Relaxed structures: amorphous SiO2/HfO2 with an oxide layer of 50% Mo and 50% Pa

Each slab has the added oxide between SiO2 below and HfO2 above. Learned potentials melted, quenched and relaxed it. DFT then relaxed only its middle, for up to 12 steps.

A slab (Hf24Mo4O118Pa4Si24), relaxed in r2SCAN:
174
Lattice="10.5 0 0 0 10.5 0 0 0 30" pbc="T T F"
O 8.274 3.358 5.034
O 6.327 1.685 5.115
O 5.627 4.313 5.349
O 10.084 5.055 5.443
O 4.597 10.316 5.475
O 1.891 0.118 5.574
Si 6.782 3.162 5.605
O 0.167 2.249 5.748
Si 9.652 3.538 5.89
O 1.067 7.062 5.896
O 9.02 7.674 5.915
O 9.786 10.264 5.875
Si 5.993 0.391 6.043
O 7.184 9.766 5.977
O 3.271 8.268 6.115
O 3.303 5.57 6.19
Si 3.222 9.884 6.195
Si 0.534 0.724 6.277
Si 10.114 6.482 6.253
Si 8.67 9.215 6.406
Si 4.653 4.762 6.615
Si 2.508 6.942 6.607
O 6.888 3.154 7.234
O 4.352 3.371 7.451
O 9.363 3.619 7.473
O 5.704 0.952 7.567
O 5.41 5.811 7.581
O 3.261 10.345 7.747
O 9.987 6.098 7.845
O 0.81 0.624 7.907
Si 5.638 2.513 8.04
O 8.748 9.251 8.027
O 2.224 7.022 8.2
Si 9.175 4.836 8.512
O 6.569 7.898 8.525
Si 2.168 0.381 8.797
O 7.698 5.417 8.775
Si 6.348 6.304 8.78
Si 7.652 8.945 9.167
O 2.646 1.823 9.459
O 5.79 2.224 9.648
Si 2.324 6.194 9.555
O 1.126 5.129 9.674
O 3.642 5.345 9.708
O 7.054 10.312 9.814
O 9.433 4.16 10.019
O 2.037 9.897 10.082
O 5.797 6.035 10.247
O 8.511 8.224 10.342
Si 5.897 0.766 10.433
O 4.572 10.344 10.456
Si 0.34 4.335 10.812
O 2.103 7.235 10.761
Si 2.652 2.454 10.99
Si 4.627 5.103 11.065
Si 3.16 10.157 11.246
O 1.124 3.008 11.257
O 3.754 3.574 11.319
O 2.831 1.099 11.944
Si 8.645 7.914 11.886
O 6.177 1.121 12.005
O 5.924 4.453 12.01
O 10.483 5.185 12.169
O 4.098 6.249 12.169
Si 2.907 7.319 12.155
O 7.811 6.627 12.331
O 3.264 8.917 12.301
O 10.155 7.775 12.414
O 8.003 9.171 12.757
Pa 7.621 4.676 13.025
Si 0.317 6.477 13.15
O 1.88 6.817 13.317
Si 6.045 1.627 13.528
O 7.038 2.852 13.759
O 4.597 1.826 14.165
O 6.88 0.535 14.487
O 2.138 2.766 14.513
O 9.409 3.688 14.495
O 10.096 6.149 14.544
Mo 7.861 9.54 14.524
O 6.867 5.461 14.82
Mo 3.071 1.635 15.346
O 6.827 8.428 15.327
O 9.437 9.563 15.251
O 1.746 0.394 15.665
Mo 10.082 4.562 15.831
O 1.83 7.832 15.849
O 4.258 10.375 15.831
O 4.256 5.939 15.941
O 1.482 5.153 16.03
Mo 2.682 6.395 16.568
Pa 6.497 5.305 16.85
O 8.781 5.286 16.79
O 3.343 2.367 16.94
O 10.463 3.17 16.894
O 6.567 3.301 16.941
Pa 0.727 9.454 16.953
Pa 5.329 9.453 17.163
O 6.917 0.339 17.349
O 9.9 0.393 17.589
O 6.476 7.316 17.642
O 10.258 7.772 17.638
O 3.554 8.119 17.569
O 2.739 5.879 18.311
Hf 6.637 1.948 18.482
Hf 10.387 2.01 18.64
O 1.712 0.747 18.715
O 4.769 0.691 18.707
Hf 3.231 2.139 19.108
O 8.497 2.779 19.067
O 5.017 3.189 19.135
O 1.511 3.232 19.152
O 6.81 5.24 19.165
O 1.441 8.791 19.178
O 8.413 8.72 19.298
O 5.194 8.803 19.331
O 10.24 5.328 19.401
Hf 3.239 7.577 19.535
Hf 10.217 7.378 19.606
Hf 6.809 7.379 19.669
O 6.862 0.79 20.318
O 4.839 6.48 20.266
O 10.169 0.792 20.393
Hf 8.554 4.528 20.449
O 1.634 6.638 20.482
Hf 5.149 4.548 20.622
Hf 1.351 4.663 20.589
O 8.452 6.55 20.572
Hf 1.492 10.242 20.606
Hf 8.504 10.095 20.715
Hf 5.043 10.291 20.677
O 3.26 0.961 20.799
O 3.269 3.809 21.02
O 3.273 8.928 21.117
O 10.23 3.616 21.231
O 6.823 3.666 21.235
O 6.734 8.85 21.25
O 10.283 8.839 21.185
O 1.518 4.821 22.825
O 5.02 4.825 22.826
O 8.511 4.825 22.827
O 1.518 10.07 22.82
O 5.019 10.073 22.822
O 8.51 10.074 22.821
O 1.521 2.294 23.016
O 5.023 2.297 23.021
O 8.521 2.298 23.019
O 1.521 7.544 23.018
O 5.021 7.546 23.022
O 8.52 7.547 23.019
Hf 3.271 3.41 23.307
Hf 6.771 3.414 23.31
Hf 10.271 3.41 23.307
Hf 3.273 8.659 23.304
Hf 6.77 8.664 23.307
Hf 10.271 8.658 23.303
Hf 1.521 0.822 24.403
Hf 5.022 0.824 24.407
Hf 8.52 0.825 24.405
Hf 1.521 6.073 24.407
Hf 5.022 6.074 24.411
Hf 8.519 6.075 24.41
O 3.27 1.969 24.833
O 6.772 1.971 24.834
O 10.273 1.97 24.832
O 3.271 4.779 24.78
O 6.769 4.781 24.789
O 10.27 4.779 24.778
O 3.27 7.221 24.835
O 6.772 7.223 24.836
O 10.272 7.221 24.833
O 3.27 10.028 24.775
O 6.769 10.03 24.783
O 10.268 10.029 24.773

A slab (Hf24Mo4O118Pa4Si24), relaxed in r2SCAN:
174
Lattice="10.5 0 0 0 10.5 0 0 0 31" pbc="T T F"
O 10.432 10.447 5.371
O 2.629 0.649 5.472
O 0.204 5.222 5.469
O 7.85 9.579 5.494
O 0.784 2.546 5.649
O 2.8 4.302 5.589
O 5.471 4.987 5.701
O 8.093 5.905 5.66
O 9.876 7.841 5.823
O 6.049 7.687 5.854
O 5.212 10.276 5.868
Si 1.084 0.961 5.953
Si 1.238 4.073 6.05
Si 9.383 9.387 6.064
O 4.524 2.376 6.184
Si 6.55 6.152 6.167
Si 9.622 6.257 6.17
Si 4.026 0.804 6.34
Si 4.257 4.004 6.284
Si 6.425 9.243 6.252
O 1.032 0.646 7.54
O 1.184 4.244 7.662
O 9.28 9.691 7.669
O 4.113 4.438 7.841
O 6.723 6.075 7.762
O 9.85 6.064 7.788
O 3.598 0.367 7.874
O 6.734 9.429 7.854
Si 8.024 10.09 8.618
Si 2.177 0.593 8.663
O 7.815 1.216 8.708
Si 0.467 5.274 8.682
O 7.852 3.984 8.871
O 5.628 2.714 8.988
Si 7.113 5.415 9.144
Si 4.665 4.011 9.298
O 1.731 6.139 9.283
Si 7.218 2.567 9.382
O 2.112 1.978 9.462
O 1.975 9.933 9.75
O 5.704 5.106 9.907
O 10.269 4.61 9.964
O 7.91 6.551 9.969
O 8.089 9.319 10.045
O 3.501 3.845 10.413
Si 7.492 7.937 10.688
Si 2.039 6.581 10.825
Si 2.446 2.675 10.871
O 5.892 8.105 10.855
O 7.607 2.525 10.961
O 1.107 7.884 11.004
O 3.605 6.82 11.189
Si 1.387 9.445 11.164
Si 0.198 4.482 11.541
O 1.061 3.087 11.607
O 10.479 10.105 11.61
O 3.225 1.662 11.846
O 1.386 5.545 11.869
Si 4.989 7.26 11.941
O 8.232 7.834 12.142
O 5.786 1.463 12.39
O 9.393 4.737 12.441
O 2.451 9.581 12.366
Si 7.149 2.32 12.484
O 6.016 6.187 12.575
Si 4.305 1.641 13.041
O 4.573 8.267 13.167
Pa 9.299 9.379 13.215
O 8.265 1.383 13.296
O 6.936 3.646 13.397
Si 3.478 9.365 13.569
Pa 7.85 5.739 13.716
O 4.095 0.3 13.941
O 4.257 2.961 13.93
O 0.147 8.014 13.968
O 0.302 10.351 14.341
O 8.183 7.786 14.794
Si 8.198 1.346 14.975
O 2.71 8.871 14.959
O 9.19 5.184 15.225
O 8.244 10.23 15.174
Hf 5.589 3.549 15.273
O 6.332 5.442 15.253
O 6.874 2.03 15.491
Mo 0.951 9 15.469
O 9.558 1.923 15.613
O 4.121 4.61 16.388
O 0.247 7.581 16.447
O 4.289 2.133 16.535
O 6.078 7.766 16.517
Pa 7.823 8.611 16.701
O 0.634 10.156 16.745
O 6.004 10.318 16.702
O 1.377 2.336 16.876
Hf 10.118 5.655 16.898
O 1.437 4.931 16.971
Hf 5.34 6.041 17.203
Mo 10.228 1.903 17.392
O 6.394 3.964 17.358
Mo 4.82 0.751 17.531
Hf 2.835 3.674 17.588
O 3.679 7.081 17.587
O 8.303 6.622 17.654
O 9.631 3.587 17.801
O 3.501 10.117 17.834
O 8.468 1.094 17.92
O 0.35 1.161 18.927
O 5.864 1.358 18.932
Pa 7.46 3.3 18.911
O 8.956 8.854 18.938
O 3.257 2.024 19.041
O 0.356 6.037 18.967
Hf 2.377 6.928 18.997
O 6.006 5.899 19.147
O 1.461 8.782 19.132
O 3.174 4.931 19.167
O 6.514 8.87 19.163
Hf 2.13 0.211 19.406
Hf 7.84 0.092 19.721
Hf 7.713 7.097 19.682
O 8.656 5.037 20.052
O 8.115 2.135 20.296
O 5.781 3.546 20.366
O 3.839 7.219 20.409
Hf 10.384 8.845 20.628
O 3.827 10.458 20.552
Hf 4.55 5.143 20.749
Mo 10.35 5.473 20.682
Hf 5.089 8.812 20.673
Hf 4.586 1.945 20.843
O 0.73 3.989 20.93
O 1.194 6.921 21.046
O 9.205 7.18 21.039
O 6.291 0.152 21.143
O 9.013 10.161 21.148
O 1.219 10.389 21.155
O 6.537 7.342 21.306
O 3.54 3.511 21.433
O 10.449 5.448 22.715
O 5.146 5.555 22.693
O 5.142 8.909 22.659
O 0.016 8.714 22.824
O 0.095 1.816 22.93
O 5.301 1.875 22.929
O 2.567 5.378 22.931
O 2.489 8.84 22.872
O 2.506 1.722 23.018
Hf 1.378 0.037 23.242
Hf 6.493 0.035 23.165
Hf 1.666 3.586 23.159
O 7.761 5.079 23.221
Hf 1.46 7.041 23.178
Hf 6.702 6.905 23.349
O 7.737 8.931 23.392
O 7.812 1.447 23.817
Hf 6.614 3.384 24.307
Hf 3.977 8.813 24.287
Hf 9.34 5.264 24.405
Hf 4.096 5.514 24.441
Hf 9.399 8.606 24.443
Hf 4.028 1.627 24.539
Hf 9.573 1.927 24.538
O 3.253 3.591 24.61
O 0.337 3.59 24.685
O 0.146 7.017 24.747
O 5.325 7.343 24.723
O 5.272 10.35 24.735
O 2.833 7.131 24.776
O 2.722 10.474 24.848
O 10.245 0.001 24.891
O 8.206 6.957 24.866
O 8.424 3.537 25.247
O 5.785 4.87 25.227
O 5.554 2.317 25.547

A slab (Hf24Mo4O118Pa4Si24), relaxed in r2SCAN:
174
Lattice="10.5 0 0 0 10.5 0 0 0 30" pbc="T T F"
O 8.019 7.15 5.038
O 6.321 9.27 5.143
O 5.318 6.712 5.29
O 4.869 4.063 5.431
O 8.17 0.663 5.493
Si 6.573 7.713 5.616
O 5.598 1.404 5.665
O 0.346 6.641 5.685
O 3.066 2.214 5.843
Si 6.651 0.181 5.93
O 2.818 5.676 5.936
Si 4.449 5.534 6.03
O 0.367 1.914 6.081
Si 9.285 6.987 6.076
Si 4.62 2.615 6.163
O 8.524 3.012 6.262
Si 9.27 1.555 6.358
O 1.88 10.378 6.408
Si 1.857 1.486 6.64
Si 1.638 6.504 6.687
O 9.398 8.479 6.729
O 8.886 5.684 6.959
O 2.342 7.92 7.007
O 6.735 7.722 7.236
Si 8.494 4.187 7.375
O 6.513 10.289 7.528
O 4.791 5.529 7.626
Si 1.972 9.331 7.642
O 9.37 0.597 7.681
O 4.869 2.918 7.764
Si 9.541 9.507 7.985
O 7.057 4.287 8.075
O 2.27 1.735 8.228
O 1.124 5.967 8.153
Si 6.81 8.898 8.345
O 9.59 3.572 8.403
Si 5.484 4.293 8.42
O 0.569 9.319 8.478
O 3.149 9.835 8.634
O 8.366 9.03 8.96
Si 2.814 0.753 9.405
Si 1.817 5.678 9.584
O 2.41 4.165 9.745
O 6.099 9.2 9.788
Si 9.175 2.968 9.927
O 5.047 4.2 9.946
O 8.13 1.711 9.953
O 3.865 1.803 10.019
O 3.024 6.707 9.966
Si 3.69 3.383 10.375
O 0.627 5.988 10.63
O 1.974 0.205 10.692
O 10.399 2.562 10.996
O 8.706 4.188 10.965
Pa 7.158 0.193 11.212
Si 3.493 7.099 11.476
O 3.495 8.712 11.637
O 4.948 6.5 11.775
O 8.509 8.864 11.755
O 5.744 1.661 11.85
O 3.71 3.431 11.985
Si 2.509 9.929 12.006
Si 9.745 3.607 12.135
Si 0.815 6.038 12.239
O 2.365 6.474 12.515
Si 5.123 2.917 12.648
O 6.114 4.198 12.643
O 7.425 6.437 12.744
O 0.402 4.574 12.762
Si 5.942 5.789 12.853
O 10.261 7.088 12.881
O 7.871 0.633 12.964
O 1.307 9.456 13.024
O 3.109 0.493 13.091
Mo 8.611 7.867 13.188
O 8.952 3.047 13.412
O 6.539 8.674 13.588
O 0.026 0.989 14.035
O 4.769 2.522 14.169
O 5.229 6.022 14.299
Mo 1.593 0.318 14.351
O 8.929 8.956 14.475
Pa 8.584 1.708 15.023
O 2.3 1.895 15.011
O 4.051 8.662 14.969
O 8.632 6.423 15.054
Si 3.583 2.886 15.181
O 3.08 4.409 15.175
Mo 5.786 8.888 15.179
O 1.782 6.976 15.639
Pa 3.799 6.333 15.819
O 6.966 2.422 15.905
O 1.599 9.906 15.875
O 6.407 10.46 15.852
O 9.33 3.86 15.958
O 6.067 7.588 16.292
Mo 8.838 5.439 16.443
O 9.808 1.323 16.734
O 4.138 2.508 16.669
Hf 5.784 1.339 17.318
Pa 1.143 8.128 17.265
O 7.321 5.351 17.402
O 10.2 6.17 17.454
O 3.998 5.045 17.632
O 3.185 7.467 17.659
O 10.082 9.264 17.737
O 4.661 10.295 17.976
Hf 0.172 0.656 18.397
Hf 3.151 3.33 18.398
O 7.34 1.553 18.475
O 1.989 1.661 18.482
O 1.625 4.66 18.922
O 4.67 2.092 19.099
O 1.662 9.741 19.147
Hf 3.276 6.105 19.326
Hf 3.421 0.301 19.396
Hf 7.032 5.657 19.445
O 5.283 6.79 19.423
O 8.662 6.93 19.419
O 1.405 7.161 19.406
O 8.93 4.251 19.538
Hf 10.389 5.577 19.525
O 9.788 1.383 19.966
Hf 8.062 2.391 20.024
O 6.494 3.89 20.136
O 3.772 4.214 20.167
O 3.624 9.145 20.614
O 6.925 9.028 20.724
Hf 5.284 8.036 21.048
Hf 1.653 8.404 20.997
O 10.316 9.078 20.974
Hf 4.999 2.81 21.051
Hf 8.635 8.069 21.077
O 3.565 1.296 21.231
O 6.721 1.594 21.293
O 10.347 6.423 21.326
O 6.92 6.514 21.342
O 3.305 6.762 21.277
O 1.62 4.7 22.886
O 5.115 4.701 22.889
O 8.625 4.704 22.889
O 1.615 9.951 22.881
O 5.125 9.952 22.882
O 8.62 9.953 22.881
O 1.624 1.979 23.069
O 5.118 1.98 23.075
O 8.621 1.979 23.075
O 1.621 7.225 23.079
O 5.12 7.227 23.077
O 8.618 7.228 23.077
Hf 3.37 0.862 23.36
Hf 6.87 0.862 23.363
Hf 10.372 0.86 23.362
Hf 3.37 6.108 23.372
Hf 6.869 6.112 23.369
Hf 10.369 6.109 23.371
Hf 1.622 3.444 24.467
Hf 5.119 3.444 24.47
Hf 8.623 3.444 24.468
Hf 1.62 8.695 24.466
Hf 5.121 8.696 24.465
Hf 8.62 8.699 24.466
O 3.366 4.735 24.845
O 6.87 4.738 24.84
O 10.374 4.737 24.846
O 3.368 9.986 24.828
O 6.872 9.991 24.837
O 10.369 9.989 24.837
O 3.37 2.292 24.895
O 6.87 2.298 24.891
O 10.374 2.295 24.888
O 3.372 7.545 24.897
O 6.869 7.548 24.895
O 10.368 7.547 24.894

A slab (Hf24Mo4O118Pa4Si24), relaxed in r2SCAN:
174
Lattice="10.5 0 0 0 10.5 0 0 0 31" pbc="T T F"
O 5.676 0.878 5.431
O 5.989 3.707 5.564
O 4.788 8.552 5.647
O 7.83 5.786 5.839
O 5.156 6.067 6.194
Si 5.959 2.256 6.314
Si 6.423 5.077 6.34
O -0.001 6.681 6.286
O 2.629 6.923 6.326
Si 5.198 10.013 6.25
Si 4.192 7.309 6.553
O 2.158 2.069 6.708
O 1.403 4.589 6.703
Si 8.938 6.659 6.694
O 8.448 8.192 6.687
O 8.978 0.225 6.922
O 7.445 2.252 6.937
O 3.774 10.405 6.92
Si 1.363 6.176 7.026
O 10.113 2.678 7.229
O 6.44 9.789 7.272
O 4.737 2.256 7.414
Si 1.163 3.161 7.389
Si 3.377 1.341 7.503
Si 8.837 1.728 7.534
Si 8.029 9.513 7.479
O 6.666 4.734 7.934
O 8.926 6.031 8.204
O 4.245 7.67 8.151
O 1.363 6.406 8.654
O 6.693 7.176 8.775
O 1.645 3.34 8.945
Si 7.486 5.762 8.888
O 2.813 1.052 9.001
O 8.643 1.626 9.142
O 8.263 9.516 9.09
O 0.258 0.191 9.255
Si 5.213 7.354 9.391
O 1.973 8.86 9.452
Si 9.202 0.194 9.731
Si 1.79 10.458 9.779
Si 1.45 7.399 9.904
O 4.989 8.84 10.13
O 8.161 5.556 10.397
Si 1.043 3.41 10.474
O 10.413 7.359 10.515
O 0.336 4.854 10.695
O 5.316 6.309 10.658
Si 9.683 5.952 10.942
O 2.563 6.739 10.89
O 10.371 2.451 11.048
O 9.022 0.27 11.324
O 5.988 0.569 11.329
O 2.367 3.037 11.308
O 1.81 0.064 11.393
Si 5.349 9.582 11.541
O 5.053 3.142 11.617
O 7.741 2.536 11.745
Si 9.185 1.779 11.923
Si 6.211 2.037 12.018
O 6.38 8.414 12.141
Si 5.704 6.932 12.153
Si 3.564 3.41 12.306
Si 2.885 6.495 12.477
O 9.483 6.056 12.575
O 4.093 9.749 12.559
O 3.121 4.91 12.766
O 4.329 7.068 12.938
O 6.676 5.909 12.976
O 1.839 7.466 13.217
Pa 2.078 9.639 13.353
O 9.59 1.69 13.484
O 6.146 1.871 13.637
O 3.633 2.438 13.601
O 10.448 9.653 13.602
Mo 8.235 6.277 13.903
Si 10.231 0.532 14.455
O 8.227 7.831 14.505
O 1.313 0.767 14.806
Mo 4.873 2.003 15.023
O 8.53 5.183 15.219
O 4.213 0.483 15.401
O 2.478 9.019 15.515
O 9.24 0.487 15.769
O 4.027 3.239 15.99
O 5.645 5.617 16.081
O 6.467 1.998 16.181
O 9.73 3.102 16.417
O 0.089 6.645 16.763
Mo 2.492 10.126 16.913
Pa 8.359 1.903 17.055
O 2.333 1.441 17.211
Pa 9.611 5.247 17.396
Hf 2.897 3.262 17.727
Mo 5.837 5.833 17.748
O 4.004 9.755 17.744
O 7.596 6.304 17.791
O 1.262 9.484 17.988
O 8.032 3.72 18.148
O 1.213 4.186 18.115
O 4.872 7.218 18.173
O 4.629 4.32 18.272
O 2.951 2.692 19.683
O 9.809 5.257 19.84
O 9.762 0.012 19.922
O 9.813 2.742 19.922
O 6.336 5.268 19.949
O 2.74 7.949 19.869
O 9.8 7.997 19.912
Pa 4.607 9.086 19.861
O 6.485 10.49 19.857
O 6.324 2.733 20.017
O 6.528 7.989 19.974
O 2.797 10.455 20.006
Hf 1.047 3.975 20.231
O 2.833 5.141 20.185
Hf 1.032 9.184 20.179
Hf 8.05 3.845 20.302
Hf 4.643 3.966 20.359
Hf 8.153 9.161 20.395
Hf 2.864 1.296 21.469
Hf 6.322 1.288 21.468
Hf 9.868 1.339 21.455
Hf 2.805 6.622 21.488
Hf 6.388 6.598 21.507
Hf 9.842 6.595 21.462
O 1.172 2.458 21.602
O 4.596 7.686 21.568
O 4.535 2.441 21.736
O 8.1 2.417 21.749
O 1.064 7.733 21.692
O 8.141 7.727 21.849
O 4.647 10.409 21.842
O 0.967 5.193 21.912
O 8.1 5.18 21.894
O 1.043 10.423 21.891
O 4.689 5.21 21.975
O 8.09 10.424 21.961
O 2.843 1.075 23.6
O 6.343 1.078 23.601
O 9.836 1.079 23.601
O 2.844 6.324 23.599
O 6.342 6.328 23.599
O 9.835 6.328 23.6
O 2.848 3.799 23.791
O 6.348 3.801 23.797
O 9.847 3.803 23.797
O 2.849 9.049 23.793
O 6.349 9.052 23.797
O 9.847 9.053 23.797
Hf 1.098 4.915 24.084
Hf 4.598 4.916 24.084
Hf 8.096 4.918 24.087
Hf 1.098 10.165 24.084
Hf 4.599 10.166 24.085
Hf 8.097 10.169 24.088
Hf 2.848 2.329 25.184
Hf 6.348 2.331 25.187
Hf 9.847 2.333 25.186
Hf 2.848 7.579 25.182
Hf 6.348 7.579 25.186
Hf 9.847 7.582 25.185
O 1.095 1.036 25.554
O 4.598 1.036 25.556
O 8.093 1.039 25.561
O 1.1 3.477 25.61
O 4.596 3.478 25.611
O 8.099 3.481 25.612
O 1.095 6.286 25.552
O 4.597 6.285 25.555
O 8.093 6.288 25.559
O 1.1 8.727 25.61
O 4.597 8.727 25.611
O 8.099 8.73 25.613

A slab (Hf24Mo4O118Pa4Si24), relaxed in r2SCAN:
174
Lattice="10.5 0 0 0 10.5 0 0 0 30" pbc="T T F"
O 8.543 4.627 5.146
O 1.223 1.496 5.178
O 0.797 4.043 5.17
O 10.306 6.548 5.168
O 5.775 4.204 5.407
O 3.434 2.932 5.462
O 0.224 9.252 5.506
Si 10.056 5 5.651
Si 1.808 2.898 5.787
Si 1.114 0.074 5.959
Si 7.151 4.893 5.971
O 6.842 6.506 6.003
O 2.092 7.518 5.999
O 2.669 10.062 6.012
Si 0.482 7.724 6.051
O 4.549 8.046 6.309
Si 4.738 3.371 6.365
Si 3.081 8.616 6.646
Si 5.918 7.465 6.94
O 5.706 2.26 7.135
O 0.391 0.531 7.327
O 10.038 4.964 7.282
O 1.788 3.089 7.424
O 7.397 4.171 7.417
O 6.677 8.809 7.421
O 8.363 1.619 7.512
O 4.088 4.281 7.561
O 0.072 7.45 7.626
Si 7.131 2.637 7.902
Si 9.507 0.617 8.134
O 5.611 6.534 8.232
O 2.691 8.867 8.212
O 8.942 9.605 8.239
Si 2.647 4.184 8.296
O 1.87 5.605 8.286
Si 0.286 5.98 8.307
Si 7.537 9.067 8.767
O 7.083 2.602 9.523
O 7.649 7.651 9.538
O 9.989 1.203 9.558
Si 6.493 6.489 9.637
O 10.064 5.934 9.73
O 4.586 8.989 9.736
O 2.707 3.608 9.809
Si 2.982 8.718 9.769
O 6.816 10.043 9.858
O 7.188 5.137 10.028
O 2.513 7.333 10.463
O 5.117 3.877 10.569
O 9.745 3.532 10.733
Si 6.741 3.702 10.705
O 2.396 9.916 10.7
Si 3.76 3.136 10.932
O 3.911 1.531 10.994
Si 9.927 1.951 10.973
O 5.726 7.125 11.01
Si 10.049 5.09 11.136
Mo 5.891 8.971 11.109
O 1.11 5.329 11.623
Si 3.322 0.236 11.746
O 8.81 1.029 11.788
O 0.809 1.857 11.834
Si 1.871 6.735 11.851
O 7.228 3.467 12.179
O 8.994 5.588 12.22
O 4.616 9.767 12.161
O 7.183 9.327 12.272
O 3.416 3.614 12.469
O 0.912 7.835 12.51
O 3.139 6.467 12.872
O 2.6 0.564 13.135
O 5.78 5.419 13.214
Mo 8.749 10.263 13.169
Si 1.171 1.309 13.326
Mo 4.131 5.023 13.46
O 9.137 8.501 13.547
O 10.479 0.198 13.561
Si 0.082 7.714 13.932
Pa 8.075 4.764 14.097
O 9.265 3.026 14.164
O 7.843 0.432 14.436
O 10.389 6.201 14.392
O 1.181 2.307 14.563
O 0.719 8.664 15.034
O 3.981 4.671 15.1
Si 10.253 2.574 15.41
O 6.917 3.997 15.473
O 8.478 6.261 15.925
O 5.582 6.911 15.874
O 1.975 6.055 16.033
O 9.853 1.15 16.076
O 3.082 8.657 16.348
O 6.326 9.526 16.267
O 10.314 3.879 16.351
Hf 0.12 5.94 16.566
Hf 7.288 7.727 16.648
Hf 7.879 0.524 16.75
O 8.844 9.118 16.733
Hf 1.251 9.503 16.765
O 2.571 0.509 16.941
O 5.953 1.4 16.875
Pa 3.818 6.592 16.929
Hf 4.48 10.135 17.056
O 3.707 2.948 17.227
O 8.247 2.487 17.596
Pa 6.299 3.393 17.771
O 0.364 7.678 17.788
O 5.171 5.246 18.22
O 4.576 8.574 18.313
O 0.286 5.095 18.507
O 2.831 6.095 18.627
O 7.608 7.52 18.575
O 0.407 10.098 18.56
Mo 3.212 2.115 18.662
O 7.825 4.8 18.693
O 7.895 10.391 18.653
O 4.225 0.554 18.912
Hf 9.289 8.812 18.861
Hf 9.453 3.638 19.015
O 1.439 2.18 19.167
O 6.559 2.363 19.601
O 3.965 3.201 19.766
O 9.439 1.957 20.138
Hf 4.256 5.696 20.23
Pa 1.002 6.37 20.172
O 9.526 7.315 20.239
Hf 4.279 9.049 20.242
Hf 0.629 0.629 20.299
Hf 7.504 6.168 20.251
Hf 7.568 0.887 20.356
O 5.551 7.278 20.375
O 2.828 7.501 20.562
O 9.388 4.749 20.733
O 9.429 9.959 20.722
O 2.385 10.109 20.731
O 6.051 4.838 20.799
O 2.356 4.882 20.829
O 6.013 10.016 20.793
O 0.69 0.754 22.426
O 4.196 0.751 22.421
O 7.701 0.751 22.421
O 0.699 6.007 22.435
O 4.206 6.006 22.426
O 7.7 6.004 22.43
O 0.697 3.481 22.624
O 4.2 3.478 22.612
O 7.699 3.476 22.621
O 0.695 8.726 22.627
O 4.196 8.726 22.62
O 7.699 8.723 22.622
Hf 2.45 4.596 22.91
Hf 5.95 4.595 22.909
Hf 9.447 4.596 22.916
Hf 2.446 9.843 22.909
Hf 5.948 9.84 22.903
Hf 9.446 9.843 22.91
Hf 0.696 2.008 24.01
Hf 4.198 2.008 24.003
Hf 7.697 2.003 24.007
Hf 0.697 7.259 24.02
Hf 4.199 7.257 24.013
Hf 7.697 7.256 24.017
O 2.446 0.716 24.377
O 5.949 0.712 24.372
O 9.444 0.713 24.383
O 2.451 3.156 24.432
O 5.945 3.154 24.433
O 9.445 3.155 24.44
O 2.456 5.965 24.385
O 5.949 5.962 24.386
O 9.447 5.964 24.392
O 2.447 8.408 24.44
O 5.947 8.405 24.436
O 9.445 8.407 24.444
